Relaxed structures: P-3m1 Sb2Te(0001) on Cmc21 Si2N2O(100)

7 cells of Sb2Te(0001) on 4 of Si2N2O(100), with [1-540] along [010]; the film is strained by −1.9% and −3.9% in the plane and +4.6% along its normal. The learned potential PET-MAD placed the film on the substrate, for up to three pairs of terminations. DFT then relaxed up to 6 Å on each side of the interface, with the rest of the substrate held and the rest of the film rigid, and the same atoms of each slab alone.

The strained slab of P-3m1 Sb2Te(0001) alone (42 Sb and 21 Te atoms), relaxed in r2SCAN+rVV10:
63
Lattice="0 10.9786 0 -9.6977 -5.4893 0 0 0 28.8" pbc="T T F"
Sb -8.19 -1.76 6.504
Sb -4.034 -0.976 6.504
Sb -6.805 2.161 6.504
Sb -2.648 2.945 6.504
Sb -9.575 5.298 6.504
Sb -5.419 6.082 6.504
Sb -1.263 6.866 6.504
Sb -5.888 -2.534 8.068
Sb -8.659 0.602 8.068
Sb -4.503 1.387 8.068
Sb -0.347 2.171 8.068
Sb -7.273 4.523 8.068
Sb -3.117 5.308 8.068
Sb -1.732 9.229 8.068
Sb -7.763 -4.069 10.49
Sb -6.378 -0.148 10.49
Sb -2.222 0.636 10.49
Sb -9.149 2.988 10.49
Sb -4.993 3.772 10.49
Sb -0.837 4.557 10.49
Sb -3.607 7.694 10.49
Sb -8.233 -1.703 12.056
Sb -4.077 -0.919 12.056
Sb -6.848 2.218 12.056
Sb -2.691 3.002 12.056
Sb -9.618 5.355 12.056
Sb -5.462 6.139 12.056
Sb -1.306 6.923 12.056
Te -5.91 -2.509 14.784
Te -8.68 0.628 14.784
Te -4.524 1.412 14.784
Te -0.368 2.196 14.784
Te -7.295 4.549 14.784
Te -3.139 5.333 14.784
Te -1.753 9.254 14.784
Sb -7.762 -4.067 16.534
Sb -6.377 -0.146 16.534
Sb -2.22 0.638 16.534
Sb -9.147 2.99 16.534
Sb -4.991 3.775 16.534
Sb -0.835 4.559 16.534
Sb -3.606 7.695 16.534
Te -8.237 -1.698 18.52
Te -4.081 -0.914 18.52
Te -6.851 2.223 18.52
Te -2.695 3.007 18.52
Te -9.622 5.36 18.52
Te -5.466 6.144 18.52
Te -1.31 6.928 18.52
Sb -5.931 -2.469 20.543
Sb -8.701 0.667 20.543
Sb -4.545 1.452 20.543
Sb -0.389 2.236 20.543
Sb -7.316 4.588 20.543
Sb -3.16 5.372 20.543
Sb -1.774 9.293 20.543
Te -7.792 -4.023 22.276
Te -6.407 -0.102 22.276
Te -2.25 0.682 22.276
Te -9.177 3.035 22.276
Te -5.021 3.819 22.276
Te -0.865 4.603 22.276
Te -3.636 7.74 22.276

The interface (80 N, 40 O, 42 Sb, 80 Si and 21 Te atoms), relaxed in r2SCAN+rVV10:
263
Lattice="0 10.9786 0 -9.6977 -5.4893 0 0 0 53.76" pbc="T T F"
O -9.358 -3.875 7.012
O -9.358 1.614 7.012
O -4.509 1.614 7.012
O -4.509 7.103 7.012
Si -9.64 -3.612 8.481
Si -9.64 1.877 8.481
Si -4.791 1.877 8.481
Si -4.791 7.366 8.481
Si -7.298 -1.996 9.039
Si -7.298 3.494 9.039
Si -2.449 3.494 9.039
Si -2.449 8.983 9.039
N -6.482 -3.425 9.053
N -8.938 -2.038 9.077
N -4.09 -2.038 9.077
N -6.482 2.065 9.053
N -1.633 2.065 9.053
N -8.938 3.452 9.077
N -4.09 3.452 9.077
N -1.633 7.554 9.053
N -6.495 -0.648 9.571
N -1.646 -0.648 9.571
N -6.495 4.841 9.571
N -1.646 4.841 9.571
N -8.952 -4.753 9.669
N -8.952 0.736 9.669
N -4.103 0.736 9.669
N -4.103 6.225 9.669
Si -9.667 -0.769 9.98
Si -4.818 -0.769 9.98
Si -7.286 0.851 9.971
Si -2.437 0.851 9.971
Si -9.667 4.72 9.98
Si -4.818 4.72 9.98
Si -7.286 6.34 9.971
Si -2.437 6.34 9.971
O -9.474 -1.169 11.544
O -4.625 -1.168 11.544
O -6.991 1.145 11.544
O -2.143 1.145 11.544
O -9.474 4.321 11.544
O -4.625 4.321 11.544
O -6.991 6.635 11.544
O -2.143 6.635 11.544
Si -4.85 -0.83 13.113
Si -7.274 0.83 13.113
Si -2.425 0.83 13.113
Si -4.85 4.659 13.113
Si -0.001 4.659 13.113
Si -7.274 6.319 13.113
Si -2.425 6.319 13.113
Si -0.001 10.149 13.113
N -8.948 -4.807 13.476
N -6.524 -0.682 13.476
N -1.675 -0.682 13.476
N -8.948 0.682 13.476
N -4.1 0.682 13.476
N -6.524 4.807 13.476
N -1.675 4.807 13.476
N -4.1 6.172 13.476
N -6.524 -3.427 14.053
N -8.948 -2.062 14.053
N -4.1 -2.062 14.053
N -6.524 2.062 14.053
N -1.675 2.062 14.053
N -8.948 3.427 14.053
N -4.1 3.427 14.053
N -1.675 7.551 14.053
Si -7.274 -1.915 14.415
Si -4.85 1.915 14.415
Si -0.001 1.915 14.415
Si -7.274 3.575 14.415
Si -2.425 3.575 14.415
Si -4.85 7.404 14.415
Si -0.001 7.404 14.415
Si -2.425 9.064 14.415
O -9.443 -3.915 15.983
O -7.019 -1.574 15.983
O -9.443 1.574 15.983
O -4.594 1.574 15.983
O -7.019 3.915 15.983
O -2.17 3.915 15.983
O -4.594 7.064 15.983
O -2.17 9.405 15.983
Si -7.274 -1.915 17.55
Si -4.85 1.915 17.55
Si -0.001 1.915 17.55
Si -7.274 3.575 17.55
Si -2.425 3.575 17.55
Si -4.85 7.404 17.55
Si -0.001 7.404 17.55
Si -2.425 9.064 17.55
N -6.524 -3.427 17.913
N -8.948 -2.062 17.913
N -4.1 -2.062 17.913
N -6.524 2.062 17.913
N -1.675 2.062 17.913
N -8.948 3.427 17.913
N -4.1 3.427 17.913
N -1.675 7.551 17.913
N -8.948 -4.807 18.49
N -6.524 -0.682 18.49
N -1.675 -0.682 18.49
N -8.948 0.682 18.49
N -4.1 0.682 18.49
N -6.524 4.807 18.49
N -1.675 4.807 18.49
N -4.1 6.172 18.49
Si -4.85 -0.83 18.852
Si -7.274 0.83 18.852
Si -2.425 0.83 18.852
Si -4.85 4.659 18.852
Si -0.001 4.659 18.852
Si -7.274 6.319 18.852
Si -2.425 6.319 18.852
Si -0.001 10.149 18.852
O -9.443 -1.17 20.42
O -4.594 -1.171 20.42
O -7.019 1.17 20.42
O -2.17 1.171 20.42
O -9.443 4.319 20.42
O -4.594 4.319 20.42
O -7.019 6.66 20.42
O -2.17 6.66 20.42
Si -4.85 -0.83 21.988
Si -7.274 0.83 21.988
Si -2.425 0.83 21.988
Si -4.85 4.659 21.988
Si -0.001 4.659 21.988
Si -7.274 6.319 21.988
Si -2.425 6.319 21.988
Si -0.001 10.149 21.988
N -8.948 -4.807 22.35
N -6.524 -0.682 22.35
N -1.675 -0.682 22.35
N -8.948 0.682 22.35
N -4.1 0.682 22.35
N -6.524 4.807 22.35
N -1.675 4.807 22.35
N -4.1 6.172 22.35
N -6.524 -3.427 22.927
N -8.948 -2.062 22.927
N -4.1 -2.062 22.927
N -6.524 2.062 22.927
N -1.675 2.062 22.927
N -8.948 3.427 22.927
N -4.1 3.427 22.927
N -1.675 7.551 22.927
Si -7.274 -1.915 23.289
Si -4.85 1.915 23.289
Si -0.001 1.915 23.289
Si -7.274 3.575 23.289
Si -2.425 3.575 23.289
Si -4.85 7.404 23.289
Si -0.001 7.404 23.289
Si -2.425 9.064 23.289
O -9.37 -3.905 24.845
O -4.572 1.566 24.84
O -2.182 3.954 24.829
O -7.041 -1.582 24.871
O -9.406 1.592 24.865
O -7.068 3.914 24.86
O -4.576 7.085 24.875
O -2.215 9.421 24.862
Si -9.671 -3.611 26.409
Si -7.25 -1.951 26.444
Si -9.696 1.873 26.443
Si -4.877 1.893 26.395
Si -7.276 3.538 26.427
Si -2.435 3.535 26.366
Si -2.425 9.02 26.422
Si -4.851 7.359 26.46
N -1.669 2.018 26.642
N -6.546 2.008 26.728
N -1.684 7.505 26.716
N -6.522 -3.469 26.788
N -4.099 3.395 26.774
N -8.924 -2.108 26.856
N -4.084 -2.112 26.886
N -8.943 3.38 26.881
N -4.083 0.651 27.28
N -6.511 4.772 27.33
N -1.682 4.761 27.272
N -8.937 -4.843 27.357
N -6.511 -0.722 27.401
N -1.679 -0.714 27.358
N -8.947 0.627 27.395
N -4.081 6.135 27.422
Si -2.413 0.828 27.626
Si -4.84 -0.817 27.728
Si -4.856 4.623 27.73
Si -0.046 4.632 27.697
Si -2.377 6.284 27.742
Si -0.012 10.146 27.741
Si -7.254 0.825 27.812
Si -7.248 6.289 27.81
O -2.14 1.344 29.125
O -1.862 6.501 29.222
O -6.944 1.198 29.308
O -6.98 6.485 29.346
Te -4.939 3.747 30.162
Te -0.447 3.676 30.193
Te -9.582 4.446 30.34
Te -4.578 -0.6 30.354
Sb -2.093 0.628 30.942
Te -2.835 7.262 31.062
Te -6.899 -3.05 31.158
Te -8.319 1.171 31.26
Sb -2.78 4.483 31.704
Sb -8.645 -1.315 32.761
Sb -4.657 -2.392 32.949
Sb -7.487 5.751 33.006
Sb -0.671 7.841 32.998
Sb -6.204 1.872 33.12
Te -9.384 -3.803 34.724
Te -5.212 6.358 34.723
Te -6.633 -0.476 34.88
Te -1.111 5.695 34.882
Te -7.996 3.307 34.984
Te -2.478 -1.319 35.068
Te -3.786 2.562 35.092
Sb -7.09 -2.963 36.912
Sb -4.32 0.174 36.912
Sb -8.476 0.958 36.912
Sb -1.549 3.31 36.912
Sb -5.705 4.095 36.912
Sb -2.934 7.231 36.912
Sb -0.164 10.368 36.912
Te -4.788 -2.186 38.663
Te -8.945 -1.402 38.663
Te -2.018 0.951 38.663
Te -6.174 1.735 38.663
Te -3.403 4.872 38.663
Te -7.559 5.656 38.663
Te -0.632 8.008 38.663
Sb -9.391 -3.73 41.39
Sb -2.464 -1.377 41.39
Sb -6.62 -0.593 41.39
Sb -3.849 2.544 41.39
Sb -8.005 3.328 41.39
Sb -1.078 5.681 41.39
Sb -5.235 6.465 41.39
Sb -7.091 -2.959 42.961
Sb -4.32 0.178 42.961
Sb -8.477 0.962 42.961
Sb -1.55 3.314 42.961
Sb -5.706 4.098 42.961
Sb -2.935 7.235 42.961
Sb -0.164 10.372 42.961
Sb -4.794 -2.192 45.346
Sb -8.95 -1.408 45.346
Sb -2.023 0.945 45.346
Sb -6.18 1.729 45.346
Sb -3.409 4.866 45.346
Sb -7.565 5.65 45.346
Sb -0.638 8.002 45.346
Sb -9.422 -3.777 46.918
Sb -6.652 -0.64 46.918
Sb -3.881 2.497 46.918
Sb -8.037 3.281 46.918
Sb -1.11 5.633 46.918
Sb -5.266 6.417 46.918
Sb -2.495 9.554 46.918

The strained slab of P-3m1 Sb2Te(0001) alone (42 Sb and 21 Te atoms), relaxed in r2SCAN+rVV10:
63
Lattice="0 10.9786 0 -9.6977 -5.4893 0 0 0 28.8" pbc="T T F"
Te -7.068 -2.944 6.526
Te -4.298 0.193 6.526
Te -8.454 0.977 6.526
Te -1.527 3.329 6.526
Te -5.683 4.114 6.526
Te -2.912 7.25 6.526
Te -0.141 10.387 6.526
Sb -4.764 -2.17 8.258
Sb -8.92 -1.385 8.258
Sb -1.993 0.967 8.258
Sb -6.149 1.751 8.258
Sb -3.379 4.888 8.258
Sb -7.535 5.672 8.258
Sb -0.608 8.025 8.258
Te -9.396 -3.757 10.279
Te -6.625 -0.62 10.279
Te -3.854 2.516 10.279
Te -8.011 3.3 10.279
Te -1.084 5.653 10.279
Te -5.24 6.437 10.279
Te -2.469 9.574 10.279
Sb -7.098 -2.993 12.268
Sb -4.327 0.143 12.268
Sb -8.483 0.928 12.268
Sb -1.557 3.28 12.268
Sb -5.713 4.064 12.268
Sb -2.942 7.201 12.268
Sb -0.171 10.338 12.268
Te -4.796 -2.216 14.019
Te -8.952 -1.432 14.019
Te -2.025 0.921 14.019
Te -6.181 1.705 14.019
Te -3.411 4.842 14.019
Te -7.567 5.626 14.019
Te -0.64 7.978 14.019
Sb -9.398 -3.76 16.745
Sb -6.627 -0.623 16.745
Sb -3.857 2.514 16.745
Sb -8.013 3.298 16.745
Sb -1.086 5.651 16.745
Sb -5.242 6.435 16.745
Sb -2.471 9.572 16.745
Sb -7.099 -2.989 18.317
Sb -4.328 0.147 18.317
Sb -8.484 0.932 18.317
Sb -1.557 3.284 18.317
Sb -5.713 4.068 18.317
Sb -2.943 7.205 18.317
Sb -0.172 10.342 18.317
Sb -4.802 -2.222 20.701
Sb -8.958 -1.438 20.701
Sb -2.031 0.915 20.701
Sb -6.187 1.699 20.701
Sb -3.417 4.835 20.701
Sb -7.573 5.62 20.701
Sb -0.646 7.972 20.701
Sb -9.43 -3.807 22.274
Sb -6.659 -0.67 22.274
Sb -3.888 2.466 22.274
Sb -8.044 3.251 22.274
Sb -1.118 5.603 22.274
Sb -5.274 6.387 22.274
Sb -2.503 9.524 22.274
